Relaxed surfaces of Sc7Ir8Na15O30 (C2/m)

Miller indices refer to the conventional cell with roughly a = 16.7 Å, b = 9.5 Å, c = 9.1 Å, beta = 104.0°. A slab's termination, or an adsorbate's site, needn't be the most stable one. Unless it was free, the lattice is the bulk crystal's, which may come from another functional.

A (001) slab (16 Ir, 30 Na, 60 O and 14 Sc atoms), relaxed in r2SCAN with the first 63 atoms held:
120
Lattice="9.3761 0 0 -4.6881 8.2013 0 0 0 32.346" pbc="T T F"
Ir -3.121 5.991 11.797
Sc 0 5.982 11.766
Ir 3.121 5.991 11.797
O -1.584 4.567 12.003
O 1.584 4.567 12.003
O 4.688 4.64 12.123
Na 0 2.909 12.669
Na 3.098 2.909 12.669
Na 6.278 2.909 12.669
O 4.688 1.178 13.215
O 1.584 1.251 13.335
O 7.792 1.251 13.335
Ir -1.567 8.028 13.541
Ir 1.567 8.028 13.541
Sc 4.688 8.037 13.572
O -3.111 6.629 13.805
O 0 6.644 13.788
O 3.111 6.629 13.805
Na -1.599 4.941 14.371
Na 1.599 4.941 14.371
Na 4.688 4.958 14.4
O 0 3.249 14.996
O 3.166 3.279 14.987
O 6.21 3.279 14.987
Sc 4.688 1.817 15.229
Ir 1.582 1.906 15.328
Ir 7.794 1.906 15.328
O 3.084 0.45 15.542
O 6.292 0.45 15.542
O 0 0.544 15.595
Na 0 6.943 16.128
Na -3.091 6.994 16.173
Na 3.091 6.994 16.173
O -1.563 5.269 16.687
O 1.563 5.269 16.687
O 4.688 5.306 16.801
Sc 0 3.879 17.03
Sc 3.115 3.879 17.03
Sc 6.261 3.879 17.03
O 4.688 2.451 17.26
O 1.563 2.488 17.373
O 7.813 2.488 17.373
Na 0 0.814 17.933
Na 3.091 0.764 17.888
Na 6.285 0.764 17.888
O 0 7.213 18.466
O -3.084 7.307 18.519
O 3.084 7.307 18.519
Ir -1.582 5.851 18.733
Ir 1.582 5.851 18.733
Sc 4.688 5.94 18.832
O 0 4.508 19.065
O 3.166 4.478 19.074
O 6.21 4.478 19.074
Na -1.599 2.816 19.69
Na 1.599 2.816 19.69
Na 4.688 2.799 19.661
O 0 1.113 20.273
O 3.111 1.128 20.256
O 6.265 1.128 20.256
Ir -3.121 7.93 20.52
Sc 0 7.922 20.489
Ir 3.121 7.93 20.52
Na 3.112 4.718 7.413
O 1.622 3.243 7.997
O -1.58 3.262 8.036
O 4.633 3.266 8.145
Sc 6.266 1.927 8.413
Sc -0.003 1.981 8.422
Sc 3.122 1.811 8.497
O 4.703 0.521 8.579
O 1.54 0.55 8.625
O 7.823 0.575 8.599
Na -1.566 6.882 8.861
Na 1.548 7.065 9.114
Na 4.724 7.135 9.197
O 0.014 5.249 9.763
O -3.065 5.372 9.822
O 3.08 5.379 9.765
Ir -1.57 3.918 10.01
Ir 1.586 3.903 10.01
Sc 4.707 4.02 10.054
O 3.158 2.525 10.41
O 6.228 2.545 10.37
O 0.011 2.572 10.38
Na 4.69 0.831 10.949
Na 7.782 0.85 10.944
Na 1.601 0.821 10.96
O 1.581 7.39 11.546
O -1.577 7.381 11.552
O 4.685 7.375 11.558
O -1.576 6.517 20.73
O 1.581 6.512 20.73
O 4.689 6.585 20.851
Na 0.007 4.858 21.369
Na 3.089 4.881 21.362
Na 6.295 4.899 21.355
O 4.695 3.156 21.916
O -1.611 3.197 21.997
O 1.619 3.123 22.062
Sc -0.097 1.718 22.312
Ir 3.145 1.775 22.267
Ir 6.265 1.801 22.255
O 7.75 0.346 22.528
O 1.585 0.393 22.578
O 4.718 0.39 22.557
Na -1.599 6.839 23.079
Na 1.644 6.85 23.106
Na 4.674 6.906 23.142
O 0.059 5.257 23.692
O 3.2 5.286 23.735
O 6.205 5.308 23.711
Sc 4.73 3.921 23.811
Ir -1.548 3.992 23.914
Ir 1.613 3.983 23.898
O 6.313 2.563 24.195
O 0.018 2.655 24.153
O 3.184 2.47 24.252
Na 4.909 1.022 24.751
Na 1.463 1.283 24.959

A (310) slab (24 Ir, 45 Na, 90 O and 21 Sc atoms), relaxed in r2SCAN:
180
Lattice="8.936 0 0 -1.7799 16.1831 0 0 0 30.0915" pbc="T T F"
O 4.166 5.221 7.41
Na 0.245 1.243 7.453
O 2.671 1.376 7.57
Sc 4.574 1.281 7.837
O 6.757 1.348 7.913
Na 0.586 15.377 8.103
O 2.971 15.508 8.22
O 7.158 15.382 8.432
Ir 5.005 15.455 8.429
O 5.048 13.438 8.685
Na 2.69 13.34 8.802
Na -0.193 4.156 8.955
Ir 4.868 5.164 8.961
O 0.295 13.273 8.987
Sc 7.084 13.374 9.017
O 6.56 4.185 9.291
Na 4.776 11.172 9.327
O 7.227 11.371 9.445
Na 2.39 2.048 9.712
O 4.692 2.016 9.686
O 2.465 11.186 9.715
Sc 0.332 11.284 9.684
O -0.015 2.073 9.85
Ir 6.719 2.169 9.813
Na 6.974 9.048 9.857
O 0.425 9.25 9.945
O 6.814 0.169 10.229
Ir 2.464 9.122 10.197
O 4.582 8.96 10.325
Sc -1.766 16.164 10.341
Na 2.615 16.055 10.449
O 0.306 16.037 10.583
Ir 4.651 6.917 10.661
Na 0.224 7.127 10.704
O 2.632 7.155 10.651
O 6.75 6.988 10.926
O 7.074 14.092 10.924
O 4.656 4.89 11.01
Na 4.73 13.926 11.021
Ir 0.27 13.996 11.009
Na 2.357 4.944 11.231
O 2.345 13.884 11.202
O -0.061 4.803 11.35
Sc 6.785 4.914 11.331
O 0.383 11.978 11.598
Ir 2.481 11.863 11.684
Na 6.941 11.868 11.747
Na 4.463 2.666 11.837
O 6.806 2.87 11.846
O 4.566 11.781 11.836
Sc -0.006 2.697 11.868
O 2.118 2.676 12.023
O 2.595 9.844 12.071
Na 0.191 9.701 12.297
Sc 4.76 9.703 12.28
O -0.045 0.654 12.374
Ir 2.077 0.595 12.533
O 6.836 9.619 12.544
Na 6.555 0.61 12.578
O 4.162 0.488 12.733
O 4.764 7.671 12.77
Na 2.389 7.56 12.893
Ir 6.846 7.558 12.923
O 0.036 7.496 13.026
O 0.33 14.727 12.988
Sc 2.469 14.595 13.226
Na 6.92 14.612 13.189
O 6.829 5.473 13.33
O 4.579 14.497 13.367
O 2.144 5.312 13.549
Sc 0.039 5.443 13.484
Na 4.476 5.457 13.491
O 2.542 12.528 13.688
Na 0.143 12.443 13.827
Ir 4.642 12.44 13.839
O 0.094 3.366 13.913
O 6.728 12.329 14.007
Sc 2.212 3.241 14.066
Na 6.603 3.27 14.104
O 4.31 3.17 14.27
O 4.757 10.402 14.328
Na 2.369 10.342 14.461
Ir 6.842 10.3 14.524
O 2.195 1.181 14.558
O 0.031 10.226 14.609
Ir 4.284 1.127 14.725
Na 8.778 1.088 14.702
O 6.387 1.026 14.861
O 6.819 8.233 14.924
Sc 0 8.148 15.046
Na 4.468 8.148 15.046
O 2.117 8.064 15.168
O 2.549 15.271 15.231
Na 0.158 15.208 15.39
Ir 4.651 15.17 15.366
O -0.031 6.071 15.483
O 6.741 15.116 15.534
Ir 2.094 5.997 15.567
Na 6.567 5.955 15.631
O 4.179 5.895 15.764
O 4.626 13.126 15.822
Na 2.333 13.027 15.987
Sc 6.724 13.056 16.026
O 2.208 3.967 16.084
O -0.094 12.931 16.179
Na -0.143 3.854 16.264
Ir 4.294 3.857 16.253
O 6.394 3.769 16.404
O 6.792 10.985 16.542
Na 4.46 10.84 16.6
Sc -0.039 10.854 16.607
O 4.357 1.8 16.725
O 2.107 10.823 16.761
Na 2.016 1.685 16.903
Sc 6.467 1.702 16.866
O 8.606 1.57 17.103
O -0.036 8.801 17.066
Ir 2.09 8.739 17.169
Na 6.547 8.737 17.198
O 4.172 8.626 17.322
O 4.774 15.809 17.359
O 2.1 6.678 17.547
Na 2.381 15.687 17.513
Ir 6.859 15.702 17.558
O 0.045 15.643 17.717
Na -0.191 6.596 17.794
Sc 4.176 6.594 17.812
O 6.341 6.453 18.02
O 6.818 13.621 18.069
O 2.13 13.427 18.246
Sc 0.006 13.6 18.223
Na 1.995 4.429 18.345
O 4.37 4.516 18.255
Na 4.473 13.631 18.255
Ir 6.455 4.434 18.407
O -0.383 4.319 18.494
O 0.061 11.494 18.742
Sc 2.151 11.383 18.76
O 6.591 2.412 18.89
Na 6.579 11.353 18.861
Ir 8.666 2.301 19.083
Na 4.206 2.371 19.071
O 4.28 11.406 19.081
O 1.862 2.205 19.168
O 2.186 9.309 19.165
O 6.303 9.142 19.441
Na -0.224 9.17 19.388
Ir 4.285 9.38 19.431
O 8.63 0.26 19.508
Na 6.321 0.242 19.643
Sc 1.766 0.132 19.75
O 4.354 7.337 19.767
Ir 6.472 7.175 19.895
O 2.122 16.128 19.862
O -0.425 7.046 20.146
Na 1.962 7.249 20.235
O 0.015 14.223 20.242
Ir 2.217 14.128 20.279
Sc -0.332 5.013 20.408
O 6.471 5.111 20.377
Na 6.546 14.249 20.38
O 4.244 14.281 20.406
O 1.709 4.926 20.646
Na 4.16 5.125 20.765
O 2.376 12.112 20.8
Sc 1.852 2.923 21.074
O -0.295 3.024 21.105
Ir 4.068 11.132 21.131
Na 0.193 12.141 21.137
Na 6.246 2.957 21.29
O 3.888 2.859 21.407
Ir 3.931 0.842 21.662
O 1.778 0.914 21.659
O 5.965 0.789 21.872
Na 8.35 0.92 21.989
O 2.179 14.949 22.178
Sc 4.362 15.016 22.254
O 6.265 14.921 22.521
Na -0.245 15.054 22.639
O 4.77 11.076 22.682

A (001) slab (16 Ir, 30 Na, 60 O and 14 Sc atoms), relaxed in r2SCAN with the first 57 atoms held:
120
Lattice="9.3761 0 0 -4.6881 8.2013 0 0 0 31.8126" pbc="T T F"
Ir -3.121 5.991 11.842
Sc 0 5.982 11.811
Ir 3.121 5.991 11.842
O -1.584 4.567 12.048
O 1.584 4.567 12.048
O 4.688 4.64 12.168
Na 0 2.909 12.714
Na 3.098 2.909 12.714
Na 6.278 2.909 12.714
O 4.688 1.178 13.26
O 1.584 1.251 13.38
O 7.792 1.251 13.38
Ir -1.567 8.028 13.586
Ir 1.567 8.028 13.586
Sc 4.688 8.037 13.616
O 0 6.644 13.833
O -3.111 6.629 13.85
O 3.111 6.629 13.85
Na -1.599 4.941 14.416
Na 1.599 4.941 14.416
Na 4.688 4.958 14.445
O 0 3.249 15.041
O 3.166 3.279 15.032
O 6.21 3.279 15.032
Sc 4.688 1.817 15.274
Ir 1.582 1.906 15.373
Ir 7.794 1.906 15.373
O 0 0.544 15.64
O 3.084 0.45 15.587
O 6.292 0.45 15.587
Na 0 6.943 16.173
Na -3.091 6.994 16.218
Na 3.091 6.994 16.218
O -1.563 5.269 16.732
O 1.563 5.269 16.732
O 4.688 5.306 16.846
Sc 0 3.879 17.075
Sc 3.115 3.879 17.075
Sc 6.261 3.879 17.075
O 4.688 2.451 17.305
O 1.563 2.488 17.418
O 7.813 2.488 17.418
Na 3.091 0.764 17.933
Na 6.285 0.764 17.933
Na 0 0.814 17.978
O 0 7.213 18.511
O -3.084 7.307 18.564
O 3.084 7.307 18.564
Ir -1.582 5.851 18.778
Ir 1.582 5.851 18.778
Sc 4.688 5.94 18.877
O 0 4.508 19.11
O 3.166 4.478 19.118
O 6.21 4.478 19.118
Na -1.599 2.816 19.735
Na 1.599 2.816 19.735
Na 4.688 2.799 19.706
Na 3.133 4.75 7.314
Na 6.243 4.75 7.314
Na 0 4.775 7.389
O -1.574 3.282 7.998
O 1.574 3.282 7.998
O 4.688 3.309 8.159
Sc 0 1.903 8.533
Sc 3.122 1.881 8.533
Sc 6.254 1.881 8.533
O 1.553 0.603 8.749
O 4.688 0.575 8.695
O 7.823 0.603 8.749
Na -1.592 7.084 9.187
Na 1.592 7.084 9.187
Na 4.688 7.132 9.25
O 0 5.27 9.742
O -3.07 5.38 9.8
O 3.07 5.38 9.8
Ir -1.581 3.918 10.049
Ir 1.581 3.918 10.049
Sc 4.688 4.064 10.157
O 0 2.591 10.443
O 3.161 2.562 10.442
O 6.215 2.562 10.442
Na 4.688 0.848 11.044
Na 1.603 0.854 11.073
Na 7.773 0.854 11.073
O -1.575 7.378 11.57
O 1.575 7.378 11.57
O 4.688 7.366 11.593
O 0 1.13 20.334
O 3.132 1.113 20.256
O 6.244 1.113 20.256
Ir -3.114 7.944 20.562
Sc 0 7.928 20.58
Ir 3.114 7.944 20.562
O -1.585 6.517 20.749
O 1.585 6.517 20.749
O 4.688 6.619 20.899
Na 0 4.91 21.448
Na 3.092 4.945 21.454
Na 6.284 4.945 21.454
O 4.688 3.175 21.985
O -1.586 3.174 22.054
O 1.586 3.174 22.054
Ir 3.118 1.795 22.279
Ir 6.258 1.795 22.279
Sc 0 1.691 22.435
O 1.615 0.368 22.544
O 7.761 0.368 22.544
O 4.688 0.443 22.556
Na 4.688 6.927 23.319
Na -1.593 7.064 23.509
Na 1.593 7.064 23.509
O 0 5.263 23.818
O 3.179 5.284 23.801
O 6.197 5.284 23.801
Sc 4.688 3.829 23.93
Ir -1.592 4.006 23.882
Ir 1.592 4.006 23.882
O 3.027 2.588 24.142
O 6.349 2.588 24.142
O 0 2.77 24.151

A (110) slab (16 Ir, 30 Na, 60 O and 14 Sc atoms), relaxed in r2SCAN with the first 56 atoms held:
120
Lattice="8.936 0 0 -1.7799 9.2775 0 0 0 30.7022" pbc="T T F"
Sc 0 0 11.845
Na 4.468 0 11.845
O 6.813 0.149 11.758
O 0.343 9.128 11.932
O 4.759 2.321 12.321
Ir 6.846 2.142 12.424
Na 2.366 2.201 12.409
O 0.033 2.025 12.47
O 2.551 4.493 12.819
Na 0.161 4.346 12.881
Ir 4.65 4.337 12.923
O 6.739 4.168 12.979
O 0.345 6.737 13.332
Sc 2.474 6.52 13.46
Na 6.94 6.527 13.456
O 4.591 6.341 13.565
O 7.123 8.832 13.917
Ir 0.31 8.734 13.996
Na 4.79 8.693 14.041
O 2.397 8.557 14.102
Sc 0 1.574 14.533
Na 4.468 1.565 14.518
O 6.811 1.723 14.505
O 2.125 1.477 14.649
O 4.625 3.93 14.977
Na 2.333 3.771 15.069
Sc 6.73 3.768 15.071
O -0.086 3.614 15.161
O 2.551 6.087 15.541
Ir 4.65 5.92 15.626
Na 0.161 5.961 15.638
O 6.739 5.788 15.746
O 0.417 8.227 16.034
Na 6.995 8.055 16.142
O 4.605 7.929 16.24
Ir 2.506 8.095 16.154
O 0.086 1.124 16.62
Sc 2.206 0.97 16.71
Na 6.603 0.967 16.711
O 4.311 0.808 16.804
O 6.811 3.261 17.132
Sc 0 3.164 17.248
O 2.125 3.015 17.276
Na 4.468 3.173 17.263
Na 2.366 5.323 17.74
O 4.759 5.459 17.679
Ir 6.846 5.281 17.785
O 0.033 5.184 17.864
O 2.565 7.674 18.216
Na 0.216 7.489 18.325
Sc 4.682 7.496 18.321
O 6.811 7.278 18.448
O 2.197 0.57 18.802
Ir 4.286 0.401 18.858
Na 8.775 0.392 18.899
O 6.384 0.245 18.962
Na 0.206 1.356 7.424
O 2.689 1.585 7.386
Ir 4.724 1.352 7.584
O 6.698 1.055 7.726
Na 6.994 3.42 7.894
O 0.375 3.57 7.959
Ir 2.424 3.401 8.111
O 4.474 3.246 8.19
Na 4.758 5.614 8.411
O 7.217 5.661 8.604
Sc 0.338 5.469 8.743
O 2.443 5.436 8.763
Na 2.705 7.704 9.032
O 5.063 7.815 9.094
O 0.295 7.545 9.165
Sc 7.069 7.582 9.255
Na 2.359 0.514 9.436
O 4.823 0.742 9.506
O 0.038 0.391 9.711
Ir 6.866 0.533 9.664
O 2.581 3.05 10.097
Na 0.19 2.709 10.189
Sc 4.755 2.824 10.281
O 6.816 2.568 10.355
Na 6.968 4.917 10.821
Ir 2.494 4.987 10.782
O 0.402 5.111 10.751
O 4.589 4.818 10.872
Ir 0.292 7.147 11.263
Na 4.746 7.095 11.272
O 7.106 7.234 11.255
O 2.37 6.995 11.372
Ir 2.083 2.584 19.338
O -0.032 2.708 19.314
O 4.169 2.431 19.377
Na 6.591 2.519 19.364
O 6.797 4.881 19.842
Sc -0.054 4.718 19.945
Na 4.496 4.765 19.949
O 2.111 4.518 20.03
O 4.764 7.045 20.419
Ir 6.836 6.853 20.501
Na 2.395 6.968 20.529
O 0.036 6.759 20.553
O 6.743 8.907 21.022
O 2.553 9.23 20.951
Na 0.183 9.147 21.087
Ir 4.644 9.086 21.065
Sc 4.295 2.063 21.373
O 2.131 2.195 21.376
O 6.301 1.841 21.572
Na -0.219 2.019 21.591
Ir 2.13 4.221 22.016
O -0.015 4.309 21.987
O 4.183 3.954 22.117
Na 6.556 4.021 22.265
O 6.779 6.265 22.542
Sc 0.057 6.322 22.553
Na 4.382 6.169 22.703
O 2.077 6.14 22.757
Sc 6.653 8.211 22.91
O 4.677 8.519 23.095
O -0.273 8.184 23.251
Na 2.388 8.357 23.313

A (10-1) slab (24 Ir, 45 Na, 90 O and 21 Sc atoms), relaxed in r2SCAN:
180
Lattice="9.3761 0 0 0 16.8902 0 0 0 28.4532" pbc="T T F"
Na 0 7.882 7.396
O 4.688 9.672 7.739
O 1.514 9.517 7.86
O 7.862 9.517 7.86
Na 1.677 2.59 8.214
Na 7.699 2.59 8.214
Ir 3.126 10.705 8.336
Ir 6.251 10.705 8.336
Sc 0 10.693 8.508
O 0 4.142 8.561
O 3.137 4.114 8.617
O 6.239 4.114 8.617
O 4.688 12.082 8.807
O 1.56 12.082 8.949
O 7.817 12.082 8.949
Na 3.095 13.794 8.896
Na 6.281 13.794 8.896
Ir 1.59 5.315 9.142
Ir 7.786 5.315 9.142
Sc 4.688 5.234 9.25
Na 0 13.793 9.169
O 0 6.682 9.548
O 1.552 15.548 9.546
O 7.824 15.548 9.546
O 4.688 15.552 9.49
Na 4.688 8.368 9.595
O 3.134 6.632 9.73
O 6.243 6.632 9.73
Na 1.68 8.394 9.854
Na 7.696 8.394 9.854
Sc 0 16.746 10.091
Sc 3.135 16.733 10.088
Sc 6.241 16.733 10.088
O 1.57 1.355 10.22
O 7.806 1.355 10.22
O 3.042 10.285 10.32
O 6.334 10.285 10.32
O 4.688 1.233 10.522
O 0 10.234 10.503
Na 3.14 3.035 10.736
Na 6.236 3.035 10.736
Na 0 3.078 10.71
Sc 4.688 11.597 10.778
Ir 1.555 11.558 10.942
Ir 7.821 11.558 10.942
O 1.601 4.92 11.122
O 7.775 4.92 11.122
O 4.688 4.872 11.287
O 0 12.882 11.454
O 3.115 12.859 11.451
O 6.261 12.859 11.451
Sc 0 6.292 11.589
Ir 3.11 6.199 11.744
Ir 6.266 6.199 11.744
Na 1.606 14.541 11.723
Na 7.77 14.541 11.723
Na 4.688 14.551 11.701
O 4.688 7.493 12.148
O 0 16.35 12.071
O 3.149 16.313 12.066
O 6.227 16.313 12.066
O 1.547 7.578 12.153
O 7.829 7.578 12.153
Ir 1.578 0.815 12.364
Ir 7.798 0.815 12.364
Na 3.107 9.308 12.476
Na 6.27 9.308 12.476
Sc 4.688 0.865 12.595
Na 0 9.306 12.556
O 0 2.112 12.822
O 3.067 2.178 12.921
O 6.309 2.178 12.921
O 4.688 11.096 12.925
O 1.589 11.026 13.016
O 7.787 11.026 13.016
Na 1.608 3.941 13.293
Na 7.768 3.941 13.293
Na 4.688 3.941 13.407
Sc 0 12.327 13.468
Ir 3.124 12.376 13.479
Ir 6.252 12.376 13.479
O 0 5.7 13.646
O 3.127 5.66 13.821
O 6.249 5.66 13.821
O 4.688 13.728 13.835
O 1.573 13.679 14.07
O 7.804 13.679 14.07
Sc 1.583 7.023 14.227
Sc 4.688 7.023 14.227
Sc 7.793 7.023 14.227
Na 0 15.468 14.227
Na 3.099 15.468 14.227
Na 6.277 15.468 14.227
O 1.573 0.367 14.384
O 7.804 0.367 14.384
O 4.688 0.317 14.619
O 3.127 8.386 14.632
O 6.249 8.386 14.632
O 0 8.346 14.807
Sc 0 1.719 14.985
Ir 3.124 1.67 14.974
Ir 6.252 1.67 14.974
Na 4.688 10.105 15.046
Na 1.608 10.105 15.16
Na 7.768 10.105 15.16
O 1.589 3.02 15.437
O 7.787 3.02 15.437
O 4.688 2.95 15.528
O 3.067 11.868 15.532
O 6.309 11.868 15.532
O 0 11.934 15.631
Na 0 4.74 15.897
Sc 4.688 13.181 15.859
Na 3.107 4.738 15.977
Na 6.27 4.738 15.977
Ir 1.578 13.231 16.089
Ir 7.798 13.231 16.089
O 1.547 6.468 16.3
O 7.829 6.468 16.3
O 4.688 6.553 16.305
O 0 14.586 16.382
O 3.149 14.623 16.387
O 6.227 14.623 16.387
Ir 3.11 7.847 16.709
Ir 6.266 7.847 16.709
Na 1.606 16.395 16.73
Na 7.77 16.395 16.73
Na 4.688 16.385 16.752
Sc 0 7.754 16.864
O 0 1.164 16.999
O 3.115 1.187 17.002
O 6.261 1.187 17.002
O 4.688 9.174 17.167
O 1.601 9.126 17.331
O 7.775 9.126 17.331
Ir 1.555 2.488 17.511
Ir 7.821 2.488 17.511
Sc 4.688 2.449 17.675
Na 0 10.968 17.743
Na 3.14 11.011 17.717
Na 6.236 11.011 17.717
O 4.688 12.813 17.931
O 0 3.812 17.951
O 3.042 3.761 18.133
O 6.334 3.761 18.133
O 1.57 12.69 18.233
O 7.806 12.69 18.233
Sc 0 14.19 18.363
Sc 3.135 14.203 18.365
Sc 6.241 14.203 18.365
Na 1.68 5.652 18.599
Na 7.696 5.652 18.599
O 3.134 7.414 18.723
O 6.243 7.414 18.723
Na 4.688 5.678 18.858
O 0 7.364 18.905
O 1.552 15.388 18.907
O 7.824 15.388 18.907
O 4.688 15.384 18.963
Sc 4.688 8.812 19.203
Na 0 0.253 19.284
Ir 1.59 8.731 19.311
Ir 7.786 8.731 19.311
O 1.56 1.964 19.504
O 7.817 1.964 19.504
Na 3.095 0.252 19.557
Na 6.281 0.252 19.557
O 4.688 1.964 19.646
O 3.137 9.932 19.836
O 6.239 9.932 19.836
Sc 0 3.353 19.945
O 0 9.904 19.892
Ir 3.126 3.341 20.117
Ir 6.251 3.341 20.117
Na 1.677 11.455 20.239
Na 7.699 11.455 20.239
O 1.514 4.529 20.593
O 7.862 4.529 20.593
O 4.688 4.374 20.715
Na 0 6.164 21.057
